Relaxed structures from a DFT study of B on Ga's site at the perfect basal screw dislocation in GaN (P63mc)

They can include metastable forms and reference structures, such as a clean host or a free molecule. Learned potentials proposed many of the starting structures, and made any amorphous part.

The defect in the dipole's cell (BGa287N288), relaxed in r2SCAN:
576
Lattice="16.6421 -15.5336 1.5917 16.5744 15.5336 -1.592 0 0 12.7345" pbc="T T T"
N 23.295 7.337 -0.751
Ga 10.365 8.087 -0.624
N 12.207 7.454 -0.474
Ga 21.456 8.047 -0.537
N 21.449 10.01 -0.509
Ga 12.207 10.676 -0.488
N 21.437 4.834 -0.42
Ga 12.221 5.503 -0.414
N 17.738 7.456 -0.413
Ga 15.898 8.092 -0.4
N 15.898 10.043 -0.406
Ga 17.739 10.676 -0.403
N 15.904 4.866 -0.309
Ga 17.741 5.505 -0.321
N 17.731 12.627 -0.33
Ga 15.891 13.266 -0.306
N 12.203 2.264 -0.177
Ga 21.365 2.871 -0.161
N 17.716 2.273 -0.117
Ga 15.889 2.915 -0.135
N 15.923 -0.318 0.148
Ga 17.754 0.325 0.134
Ga 12.239 0.318 0.185
N 3.858 2.27 0.204
Ga 29.71 2.915 0.164
N 17.767 -2.907 0.337
Ga 15.93 -2.267 0.307
N 21.394 -0.379 0.256
N 25.996 2.253 0.33
N 12.245 -2.918 0.39
Ga 21.441 -2.301 0.448
N 10.427 -0.326 0.377
Ga 23.199 0.303 0.397
Ga 10.411 -2.271 0.529
N 10.406 -5.506 0.638
Ga 7.61 2.902 0.564
N 7.614 4.851 0.614
Ga 26.055 5.491 0.602
Ga 23.307 -4.854 0.672
N 23.292 -2.904 0.66
Ga 24.2 8.042 0.837
N 27.01 -5.494 0.942
Ga 6.704 -4.86 0.921
Ga 24.198 2.867 0.944
N 24.234 4.82 0.923
N 6.691 -2.905 0.954
Ga 9.445 5.49 0.968
N 9.433 7.443 0.955
Ga 27.012 -2.263 1.063
N 20.509 7.441 1.072
Ga 13.134 8.089 1.125
N 13.136 10.039 1.109
Ga 20.511 10.661 1.098
N 28.849 -2.909 1.199
Ga 4.854 -2.279 1.166
N 27.023 -0.319 1.207
N 9.393 2.248 1.248
N 13.147 4.862 1.203
Ga 20.51 5.49 1.178
N 14.975 7.455 1.192
Ga 18.668 8.085 1.169
N 18.667 10.037 1.178
Ga 14.975 10.676 1.188
Ga 6.643 0.346 1.311
N 18.665 4.868 1.276
Ga 14.983 5.504 1.269
N 14.972 12.626 1.272
Ga 18.658 13.26 1.269
N 4.836 -0.327 1.383
N 32.528 -0.316 1.442
Ga 28.834 0.322 1.402
Ga 13.134 2.914 1.406
Ga 1.143 0.324 1.471
N 14.965 2.272 1.475
N 20.404 2.253 1.463
Ga 18.614 2.916 1.47
N 14.977 -13.26 1.705
Ga 18.677 -12.615 1.745
Ga 14.997 0.323 1.723
N 13.172 -0.322 1.793
N 18.658 -0.328 1.761
Ga 20.483 0.32 1.788
N 28.804 2.267 1.758
Ga 4.793 2.923 1.838
N 18.699 -10.665 1.908
Ga 15.016 -10.032 1.91
N 15.008 -2.908 1.914
Ga 18.683 -2.273 1.928
Ga 26.975 2.908 1.917
N 13.179 -10.672 1.968
Ga 20.536 -10.024 1.999
N 15.01 -8.081 1.987
Ga 13.172 -7.444 2.049
Ga 18.695 -7.443 2.011
N 18.693 -5.495 2.008
Ga 15.011 -4.857 1.994
N 20.517 -2.921 2.044
Ga 13.17 -2.27 1.956
Ga 9.445 0.318 1.96
N 6.588 2.237 2.024
N 20.535 -8.076 2.101
N 13.172 -5.497 2.069
Ga 20.535 -4.866 2.089
N 24.283 -0.339 2.088
N 9.472 -8.094 2.213
Ga 9.469 -4.869 2.243
N 9.462 -2.915 2.16
N 26.998 4.853 2.152
Ga 6.665 5.488 2.197
Ga 24.236 -7.451 2.31
N 24.241 -5.498 2.285
Ga 24.241 -2.271 2.265
N 7.632 -5.527 2.482
Ga 26.08 -4.86 2.524
Ga 7.64 -2.262 2.536
Ga 23.272 5.464 2.533
N 23.274 7.422 2.462
N 26.072 -2.913 2.615
N 10.39 4.852 2.602
Ga 10.366 8.083 2.562
Ga 21.437 8.075 2.649
N 12.208 7.452 2.712
N 21.439 10.03 2.676
Ga 12.209 10.67 2.696
N 3.922 -2.916 2.754
Ga 29.775 -2.27 2.816
N 7.686 -0.319 2.75
Ga 26.039 0.313 2.811
N 23.176 2.215 2.817
Ga 10.379 2.908 2.839
N 21.435 4.858 2.771
Ga 12.222 5.501 2.772
N 17.741 7.457 2.771
Ga 15.9 8.091 2.783
N 15.9 10.042 2.779
Ga 17.741 10.675 2.779
N 15.905 4.867 2.876
Ga 17.743 5.507 2.863
N 17.733 12.627 2.854
Ga 15.894 13.264 2.88
N 2.074 -0.321 3.037
N 29.779 -0.32 2.974
Ga 3.899 0.334 3.024
N 12.205 2.265 3.011
Ga 21.395 2.901 2.974
Ga 31.605 0.321 3.054
N 17.702 2.273 3.087
Ga 15.881 2.917 3.059
N 17.75 -13.262 3.311
Ga 15.916 -12.62 3.313
N 15.916 -0.319 3.337
Ga 17.744 0.326 3.325
N 21.432 -0.333 3.429
Ga 12.24 0.319 3.37
N 3.857 2.269 3.387
Ga 29.747 2.914 3.353
N 15.939 -10.671 3.487
Ga 17.775 -10.028 3.505
N 17.762 -2.907 3.528
Ga 15.926 -2.267 3.493
Ga 23.238 0.349 3.517
N 26.01 2.249 3.514
N 21.465 -10.66 3.593
Ga 12.255 -10.031 3.583
N 12.243 -8.081 3.647
N 17.773 -8.078 3.596
Ga 15.934 -7.442 3.58
N 15.933 -5.493 3.588
Ga 17.772 -4.855 3.591
N 12.246 -2.915 3.574
Ga 21.455 -2.278 3.629
N 10.428 -0.325 3.56
Ga 21.466 -7.446 3.71
N 21.468 -5.495 3.697
Ga 12.246 -4.861 3.665
Ga 10.412 -2.27 3.71
Ga 7.61 2.903 3.749
Ga 10.403 -7.446 3.79
N 10.406 -5.497 3.823
N 23.294 -2.903 3.846
N 7.614 4.852 3.799
Ga 26.061 5.499 3.778
N 23.304 -8.092 3.881
Ga 23.307 -4.854 3.857
Ga 24.206 8.083 4.031
N 27.012 -5.499 4.13
Ga 6.702 -4.864 4.098
N 6.691 -2.906 4.135
N 24.233 4.859 4.124
N 9.432 7.445 4.141
Ga 27.018 -2.272 4.243
Ga 24.233 2.913 4.184
Ga 9.445 5.492 4.153
Ga 4.854 -2.28 4.347
N 20.504 7.454 4.26
Ga 13.136 8.089 4.311
N 13.136 10.039 4.296
Ga 20.506 10.673 4.284
N 28.853 -2.916 4.383
N 27.036 -0.325 4.387
N 9.392 2.248 4.432
N 13.15 4.863 4.389
Ga 20.506 5.504 4.363
N 14.977 7.456 4.378
Ga 18.664 8.09 4.355
N 18.665 10.041 4.364
Ga 14.975 10.676 4.373
Ga 6.642 0.346 4.494
N 18.669 4.87 4.462
Ga 14.986 5.505 4.456
N 14.971 12.626 4.457
Ga 18.657 13.263 4.453
N 4.836 -0.327 4.566
N 32.532 -0.319 4.63
Ga 28.847 0.317 4.581
N 20.462 2.272 4.623
Ga 13.136 2.915 4.596
Ga 18.645 2.918 4.645
Ga 1.146 0.324 4.656
N 14.969 2.275 4.67
N 15.002 -13.264 4.894
Ga 18.676 -12.615 4.927
N 18.679 -0.317 4.94
Ga 14.999 0.325 4.912
N 28.825 2.264 4.94
N 13.173 -0.32 4.98
Ga 20.505 0.337 4.97
Ga 4.792 2.923 5.021
N 13.186 -10.672 5.148
N 18.7 -10.664 5.09
Ga 15.021 -10.029 5.092
N 15.008 -2.906 5.102
Ga 13.17 -2.268 5.141
Ga 18.69 -2.265 5.11
Ga 9.444 0.318 5.144
Ga 27.009 2.917 5.08
Ga 20.536 -10.022 5.183
N 15.013 -8.079 5.171
Ga 13.174 -7.442 5.23
Ga 18.697 -7.438 5.195
N 18.698 -5.488 5.192
Ga 15.012 -4.855 5.179
N 20.527 -2.902 5.224
N 6.587 2.238 5.207
N 20.536 -8.073 5.287
N 13.173 -5.495 5.252
Ga 20.539 -4.853 5.272
N 9.464 -2.905 5.343
N 24.289 -0.311 5.258
N 27.012 4.859 5.324
N 9.472 -8.084 5.395
Ga 9.473 -4.854 5.427
Ga 24.245 -2.255 5.441
Ga 6.664 5.49 5.38
Ga 24.236 -7.446 5.495
N 24.241 -5.49 5.472
N 23.273 7.453 5.649
N 7.637 -5.497 5.671
Ga 26.079 -4.855 5.708
Ga 7.639 -2.261 5.718
Ga 23.273 5.507 5.713
Ga 10.365 8.09 5.747
N 26.071 -2.904 5.796
N 10.389 4.853 5.785
Ga 21.433 8.091 5.835
N 3.921 -2.908 5.939
N 7.685 -0.317 5.933
N 12.206 7.456 5.896
N 21.437 10.042 5.86
Ga 12.206 10.676 5.881
Ga 29.774 -2.271 6.001
Ga 26.052 0.32 5.973
N 23.192 2.229 5.964
Ga 10.377 2.909 6.023
N 21.443 4.88 5.957
Ga 12.221 5.504 5.956
N 17.742 7.457 5.957
Ga 15.901 8.092 5.969
N 15.9 10.043 5.964
Ga 17.739 10.678 5.965
N 17.732 12.629 6.038
N 15.913 4.866 6.062
Ga 17.75 5.505 6.051
Ga 15.892 13.266 6.065
N 2.074 -0.319 6.224
N 29.777 -0.32 6.164
Ga 3.899 0.334 6.208
Ga 31.605 0.32 6.24
N 12.202 2.265 6.194
Ga 15.907 2.916 6.244
Ga 21.41 2.93 6.16
N 17.745 2.28 6.275
N 17.757 -13.263 6.498
Ga 15.927 -12.619 6.502
N 15.933 -0.313 6.521
Ga 17.766 0.332 6.511
Ga 29.752 2.915 6.541
N 21.445 -0.311 6.611
Ga 12.239 0.32 6.555
N 3.858 2.27 6.572
N 15.944 -10.67 6.669
Ga 17.779 -10.025 6.688
N 17.772 -2.897 6.713
Ga 15.933 -2.262 6.677
N 10.427 -0.322 6.746
Ga 23.253 0.351 6.707
N 26.035 2.264 6.676
N 21.465 -10.66 6.776
Ga 12.268 -10.026 6.761
N 12.248 -8.077 6.829
N 17.775 -8.075 6.779
Ga 15.937 -7.438 6.763
N 15.937 -5.489 6.772
Ga 12.248 -4.857 6.848
Ga 17.777 -4.848 6.776
N 12.246 -2.912 6.758
Ga 21.46 -2.26 6.812
Ga 21.468 -7.435 6.894
N 21.472 -5.481 6.881
Ga 10.412 -2.266 6.895
Ga 7.609 2.903 6.931
Ga 26.082 5.522 6.944
Ga 10.41 -7.437 6.968
N 10.408 -5.49 7.005
Ga 23.311 -4.834 7.042
N 23.302 -2.875 7.03
N 7.614 4.853 6.981
N 23.303 -8.089 7.064
Ga 24.211 8.087 7.22
N 27.009 -5.49 7.316
Ga 6.702 -4.853 7.287
N 6.691 -2.898 7.321
Ga 24.288 2.959 7.28
N 24.251 4.885 7.277
Ga 9.444 5.494 7.336
N 9.431 7.447 7.323
Ga 27.009 -2.26 7.426
N 20.508 7.461 7.445
Ga 4.854 -2.276 7.533
Ga 13.134 8.094 7.495
Ga 18.666 8.094 7.541
N 13.133 10.046 7.48
N 18.666 10.044 7.548
Ga 20.507 10.673 7.471
N 28.844 -2.907 7.568
N 27.017 -0.306 7.569
N 9.391 2.249 7.616
N 13.149 4.864 7.571
Ga 14.985 5.506 7.637
Ga 20.515 5.513 7.554
N 14.974 7.458 7.56
Ga 14.973 10.679 7.557
N 14.966 12.63 7.641
Ga 18.657 13.264 7.638
Ga 6.643 0.347 7.678
N 18.683 4.871 7.65
N 4.836 -0.325 7.751
N 32.529 -0.317 7.817
Ga 1.144 0.326 7.842
Ga 28.838 0.318 7.767
N 14.97 2.274 7.843
N 20.545 2.296 7.838
Ga 13.138 2.916 7.774
Ga 18.691 2.919 7.842
N 15.004 -13.264 8.081
Ga 18.678 -12.615 8.114
N 18.708 -0.303 8.128
Ga 15.002 0.326 8.092
N 28.813 2.266 8.128
N 13.176 -0.319 8.161
Ga 20.542 0.355 8.174
Ga 4.793 2.923 8.205
Ga 27.019 2.949 8.245
N 13.195 -10.672 8.328
N 18.7 -10.664 8.275
Ga 15.028 -10.027 8.274
N 15.009 -2.904 8.282
Ga 13.172 -2.267 8.324
Ga 18.701 -2.255 8.296
Ga 9.444 0.32 8.329
Ga 20.536 -10.021 8.366
N 15.015 -8.078 8.354
Ga 13.178 -7.437 8.413
Ga 18.7 -7.434 8.378
N 13.175 -5.491 8.434
N 18.704 -5.482 8.375
Ga 15.014 -4.852 8.361
N 20.541 -2.881 8.413
N 6.587 2.238 8.391
N 20.537 -8.073 8.467
Ga 20.545 -4.839 8.458
N 9.464 -2.906 8.528
N 24.243 -0.246 8.472
N 27.035 4.877 8.486
N 9.478 -8.071 8.573
Ga 9.475 -4.855 8.613
Ga 24.229 -2.21 8.638
Ga 6.664 5.49 8.563
Ga 24.236 -7.442 8.677
N 24.242 -5.486 8.651
N 23.286 7.425 8.836
N 7.637 -5.495 8.858
Ga 26.073 -4.837 8.892
Ga 7.639 -2.26 8.904
Ga 23.295 5.478 8.889
Ga 10.364 8.092 8.927
N 26.057 -2.879 8.98
N 10.389 4.853 8.967
Ga 21.441 8.078 9.023
N 21.442 10.032 9.044
N 3.921 -2.907 9.126
N 7.685 -0.316 9.119
Ga 26.007 0.357 9.137
N 21.461 4.896 9.148
Ga 12.22 5.505 9.137
N 12.205 7.456 9.078
N 17.74 7.458 9.139
N 15.899 10.045 9.147
Ga 12.2 10.687 9.063
Ga 17.739 10.678 9.149
Ga 29.769 -2.262 9.186
Ga 10.378 2.909 9.205
N 15.909 4.868 9.242
Ga 17.746 5.508 9.23
Ga 15.899 8.094 9.151
N 17.731 12.63 9.222
Ga 15.891 13.268 9.247
N 29.766 -0.312 9.349
N 23.377 2.406 9.308
N 2.074 -0.319 9.407
Ga 3.899 0.335 9.393
Ga 31.597 0.324 9.425
N 12.203 2.265 9.374
N 17.73 2.278 9.435
Ga 15.899 2.918 9.417
Ga 21.493 2.958 9.402
N 17.754 -13.261 9.684
Ga 15.923 -12.618 9.691
N 15.931 -0.314 9.7
Ga 12.239 0.32 9.737
Ga 17.763 0.332 9.688
Ga 29.732 2.923 9.737
N 21.508 -0.263 9.811
N 3.858 2.27 9.756
N 25.849 2.445 9.822
N 15.942 -10.668 9.857
Ga 12.286 -10.016 9.941
Ga 17.778 -10.025 9.872
Ga 15.937 -7.439 9.947
N 12.246 -2.915 9.941
N 17.77 -2.899 9.888
Ga 15.932 -2.263 9.859
N 10.428 -0.324 9.929
B 24.487 3.134 9.909
N 21.465 -10.659 9.959
N 12.253 -8.071 10.012
N 17.775 -8.075 9.96
N 15.937 -5.489 9.954
Ga 12.248 -4.86 10.033
Ga 17.776 -4.849 9.956
Ga 21.482 -2.231 10.002
Ga 23.324 0.477 10.024
Ga 21.468 -7.441 10.074
N 21.474 -5.491 10.058
Ga 10.412 -2.268 10.079
Ga 7.609 2.903 10.114
Ga 26.098 5.48 10.121
N 23.304 -8.09 10.246
Ga 10.411 -7.445 10.156
N 10.408 -5.497 10.192
Ga 23.309 -4.839 10.221
N 23.302 -2.886 10.21
N 7.614 4.852 10.165
N 24.335 4.601 10.339
Ga 24.214 8.071 10.405
N 27.007 -5.488 10.492
Ga 6.704 -4.855 10.474
N 6.691 -2.901 10.507
Ga 9.444 5.493 10.518
N 9.432 7.446 10.505
Ga 26.996 -2.223 10.604
N 20.503 7.451 10.627
N 28.83 -2.892 10.749
Ga 4.854 -2.278 10.719
N 26.986 -0.247 10.731
Ga 20.505 5.503 10.74
N 14.973 7.457 10.743
Ga 13.133 8.094 10.675
Ga 18.664 8.09 10.724
N 13.132 10.046 10.657
N 18.667 10.041 10.731
Ga 14.971 10.68 10.739
Ga 20.511 10.662 10.656
N 9.392 2.248 10.799
N 13.148 4.863 10.753
N 18.668 4.872 10.828
Ga 14.983 5.506 10.819
N 14.964 12.632 10.822
Ga 18.659 13.261 10.821
N 4.836 -0.326 10.935
Ga 6.643 0.346 10.862
Ga 28.818 0.345 10.947
N 32.528 -0.315 10.998
Ga 1.143 0.325 11.025
N 14.967 2.273 11.021
N 20.468 2.274 10.97
Ga 13.136 2.915 10.955
Ga 18.653 2.919 11.006
N 14.989 -13.26 11.266
Ga 18.677 -12.615 11.298
N 13.174 -0.321 11.343
N 18.687 -0.316 11.303
Ga 15 0.324 11.272
Ga 20.518 0.338 11.345
N 28.74 2.29 11.291
Ga 4.793 2.923 11.388
N 13.186 -10.665 11.52
N 18.699 -10.664 11.459
Ga 15.023 -10.027 11.462
Ga 20.536 -10.023 11.55
N 15.014 -8.078 11.538
Ga 15.013 -4.855 11.545
N 15.009 -2.906 11.464
Ga 13.171 -2.27 11.507
Ga 18.696 -2.265 11.474
Ga 9.444 0.319 11.512
Ga 26.889 2.951 11.47
N 20.536 -8.075 11.65
Ga 13.177 -7.44 11.601
Ga 18.697 -7.439 11.561
N 13.175 -5.494 11.619
N 18.698 -5.491 11.556
Ga 20.539 -4.856 11.629
N 20.53 -2.908 11.57
N 6.588 2.238 11.575
N 9.463 -2.91 11.711
N 24.28 -0.317 11.663
N 26.998 4.879 11.707
Ga 6.664 5.488 11.746
N 9.472 -8.107 11.756
N 24.243 -5.49 11.833
Ga 9.474 -4.86 11.797
Ga 24.239 -2.253 11.818
Ga 24.237 -7.445 11.859
N 7.638 -5.51 12.042
Ga 23.294 5.34 12.045
Ga 26.08 -4.844 12.072
Ga 7.64 -2.261 12.088
N 26.073 -2.89 12.16
N 10.389 4.852 12.151
N 3.923 -2.916 12.31
N 7.685 -0.317 12.302
Ga 29.766 -2.259 12.365
Ga 26.015 0.343 12.379
Ga 10.378 2.908 12.388
N 29.761 -0.306 12.519
N 23.041 2.083 12.496
N 2.075 -0.321 12.589
Ga 3.899 0.334 12.576
Ga 31.593 0.325 12.604
N 17.751 -13.262 12.866
Ga 15.919 -12.618 12.872
N 15.94 -10.669 13.041
N 21.465 -10.66 13.143
Ga 12.26 -10.027 13.136
Ga 17.776 -10.027 13.057
N 17.773 -8.078 13.144
Ga 15.935 -7.441 13.132
N 15.934 -5.493 13.138
Ga 17.774 -4.856 13.14
N 12.247 -8.078 13.196
N 21.466 -5.493 13.243
Ga 12.245 -4.865 13.217
Ga 10.404 -7.458 13.341
Ga 21.466 -7.444 13.258
N 23.304 -8.091 13.429
